Tetragonal Y2SiCrO8 from first principles

Y2SiCrO8 was modelled from Y2SiMoO8 (I-4; itself a constructed crystal) by replacing Mo by Cr.

How was it computed?
We optimised the atoms and lattice with plane-wave HSE06 in VASP, keeping the symmetry. We then ran optB86b-vdW+U (VASP; U = 3.7 eV on Cr d, U = 3.5 eV on Mo d) on the result. For comparison we relaxed it with r2SCAN (VASP).

Computing times, on virtual CPUs of a shared AMD EPYC server
Method | k-points | One run
HSE06 (VASP) | 3×3×3 | 5.8 min on 12 CPUs
r2SCAN (VASP) | 6×6×6 | 6.1 min on 1 CPU
optB86b-vdW+U (VASP) | 6×6×6 | 2.9 min on 1 CPU
MGGAC (VASP) | 6×6×6 | 4.7 min on 1 CPU
mBJ (VASP) | 6×6×6 | 17 min on 1 CPU
RS-DDH (VASP) | 3×3×3 | 4.7 min on 8 CPUs
One run is the wall time to compute the 12-atom cell from scratch, at fixed geometry with those k-points, plus any analysis of its bands, orbitals and charges, which differs between methods. One run of RS-DDH (VASP) leaves out the run for its permittivity. Semilocal runs correct the energies, forces and stresses of HSE06 (VASP) for a coarse k-mesh, and a single run's time leaves them out.

The properties listed below are for a state with no moment on Cr. The HSE06 k-mesh is coarse, which can put its gap about 0.05 eV off.

Where are the atoms?
The crystal is tetragonal (I-4). Its primitive cell in POSCAR format:
Y2SiCrO8
1.0
0 -4.9361 0
-4.9361 0 0
2.468 -2.468 -5.5581
O Si Y Cr
8 1 2 1
Direct
0.5558 0.3282 0.1539
0.8257 0.5558 0.8461
0.2903 0.8257 0.1539
0.3282 0.2903 0.8461
0.9682 0.4235 0.3404
0.9169 0.9682 0.6596
0.6914 0.9169 0.3404
0.4235 0.6914 0.6596
0.75 0.75 0.5
0 0 0
0.25 0.25 0.5
0.5 0.5 0

What does the calculation predict?
Property | HSE06 | r2SCAN | optB86b-vdW+U
Band gap (eV) | 2.21 | 0.87 | 1.14
Formation energy (eV/atom) | −2.808 | −3.024 | n/a
Volume per atom (Å³) | 11.29 | 11.37 | n/a
Harmonic-mean electron mass (m_e) | 2.091 | 3.367 | n/a
Harmonic-mean hole mass (m_e) | 3.76 | n/a | n/a

In HSE06 the gap is indirect. mBJ in the program VASP disagrees on the harmonic-mean electron mass, giving 5.001 m_e.

What is known of its stability?
At 0 K, the machine-learned potential MACE-MPA-0 finds no imaginary vibration in a supercell of 48 atoms.